Relaxed structures: In0.5625Ga0.4375P/InP on InP(110)

Each layer is strained to the substrate's lattice, and an alloy is one quasirandom cell.

Bulk In0.5625Ga0.4375P, strained in its (110) plane (7 Ga, 9 In and 16 P atoms), relaxed in r2SCAN+rVV10:
32
Lattice="8.3226 0 0 0 11.77 0 0 0 7.8856" pbc="T T T"
In 8.277 0.039 0.945
P 2.19 4.435 0.886
In 8.288 5.812 0.945
P 6.225 10.225 0.885
In 4.191 0.012 0.953
P 6.132 4.324 0.985
Ga 4.198 5.8 0.951
P 2.079 10.348 0.99
P 4.273 1.466 3.048
P 8.203 1.612 2.956
In 2.129 2.934 2.971
Ga 6.183 2.94 2.975
P 4.168 7.146 2.958
P 0.01 7.351 2.967
In 2.143 8.777 2.983
In 6.194 8.762 2.98
P 6.144 4.348 4.929
P 2.198 10.444 4.931
Ga 4.199 0.043 4.97
In 8.289 0.038 4.965
P 2.183 4.458 5.025
Ga 4.199 5.805 4.961
In 8.29 5.806 4.963
P 6.128 10.32 5.032
P 4.164 1.577 6.818
P 0.004 1.722 6.897
Ga 2.139 2.982 6.882
Ga 6.191 2.955 6.883
P 4.269 7.26 6.897
P 8.209 7.466 6.882
In 2.128 8.783 6.879
Ga 6.189 8.787 6.88

A superlattice of the two layers (14 Ga, 50 In and 64 P atoms), relaxed in r2SCAN:
128
Lattice="8.3226 0 0 0 11.77 0 0 0 32.4165" pbc="T T T"
In 4.18 0.009 0.978
In 8.298 0.023 0.972
P 2.184 4.484 0.967
Ga 4.173 5.831 1.027
In 8.304 5.839 0.976
P 2.082 10.326 0.958
P 6.237 10.284 0.968
P 6.132 4.409 1.087
P 8.211 1.642 2.952
In 2.131 2.959 3.016
Ga 6.183 2.966 3.015
P 4.164 7.187 3.011
P 0.007 7.396 2.982
In 2.145 8.806 2.991
In 6.189 8.793 3.029
P 4.268 1.491 3.061
P 2.197 10.477 4.938
Ga 4.198 0.077 4.991
In 8.29 0.072 4.973
P 6.145 4.373 4.967
Ga 4.199 5.832 4.997
In 8.289 5.837 4.977
P 2.182 4.488 5.064
P 6.129 10.359 5.069
P 4.166 1.606 6.846
P 0.005 1.746 6.917
Ga 2.138 3.009 6.918
Ga 6.195 2.984 6.916
P 4.272 7.295 6.921
P 8.21 7.495 6.904
In 2.129 8.816 6.892
Ga 6.193 8.822 6.914
P 2.191 4.464 8.805
Ga 4.199 5.828 8.85
P 6.228 10.255 8.809
In 4.192 0.04 8.87
In 8.281 0.067 8.857
P 6.135 4.356 8.895
In 8.291 5.845 8.862
P 2.081 10.373 8.898
P 4.169 7.17 10.846
P 8.208 1.648 10.865
In 2.131 2.971 10.896
Ga 6.186 2.971 10.879
P 0.013 7.373 10.898
In 2.146 8.803 10.896
In 6.197 8.786 10.899
P 4.274 1.5 10.965
P 6.148 4.369 12.834
Ga 4.201 5.833 12.84
P 2.197 10.487 12.835
Ga 4.202 0.078 12.889
In 8.293 0.067 12.867
In 8.293 5.833 12.904
P 6.139 10.364 12.938
P 2.185 4.477 12.969
P 4.267 7.379 14.686
P 4.167 1.586 14.758
P 0.005 1.697 14.832
Ga 2.121 2.966 14.811
Ga 6.212 2.95 14.768
P 8.213 7.505 14.824
In 2.116 8.839 14.784
Ga 6.202 8.845 14.788
P 6.234 4.328 16.711
P 2.085 4.364 16.73
In 4.178 5.849 16.749
P 6.23 10.243 16.717
In 4.176 0.009 16.783
In 8.3 0.016 16.78
In 8.3 5.852 16.78
P 2.081 10.325 16.841
In 2.075 2.918 18.844
P 4.159 7.318 18.842
In 6.242 8.799 18.832
P 8.314 1.441 18.89
P 4.164 1.451 18.879
In 6.242 2.92 18.85
P 8.32 7.312 18.871
In 2.076 8.799 18.88
P 2.079 4.386 20.931
P 6.239 4.391 20.935
In 4.159 5.862 20.941
P 6.239 10.26 20.927
In 4.161 11.737 20.948
In 8.321 5.858 20.956
P 2.079 10.264 20.963
In 8.319 11.735 20.961
P 4.161 1.443 23.023
P 8.32 1.446 23.032
In 2.081 2.915 23.013
In 6.238 2.918 23.02
P 4.16 7.32 23.036
P 8.32 7.328 23.03
In 2.081 8.794 23.04
In 6.238 8.796 23.016
P 2.08 4.382 25.098
P 6.24 4.378 25.113
In 4.161 5.855 25.129
In 8.32 5.851 25.103
P 2.081 10.274 25.112
P 6.239 10.27 25.096
In 4.161 11.743 25.101
In 8.32 11.742 25.109
P 4.161 1.437 27.184
P 8.321 1.432 27.195
In 2.08 2.907 27.176
In 6.24 2.909 27.2
P 4.161 7.328 27.22
P 8.321 7.336 27.169
In 2.082 8.801 27.189
In 6.239 8.803 27.181
P 2.082 4.397 29.24
In -0.001 5.859 29.238
P 6.24 4.396 29.275
In 4.161 5.865 29.317
P 2.086 10.249 29.284
P 6.236 10.255 29.276
In 0.001 11.734 29.281
In 4.16 11.734 29.262
P 0 1.498 31.323
P 4.163 1.467 31.317
In 2.099 2.956 31.334
P 8.319 7.313 31.319
In 6.224 8.761 31.348
In 6.224 2.956 31.379
In 2.1 8.763 31.364
P 4.169 7.234 31.492
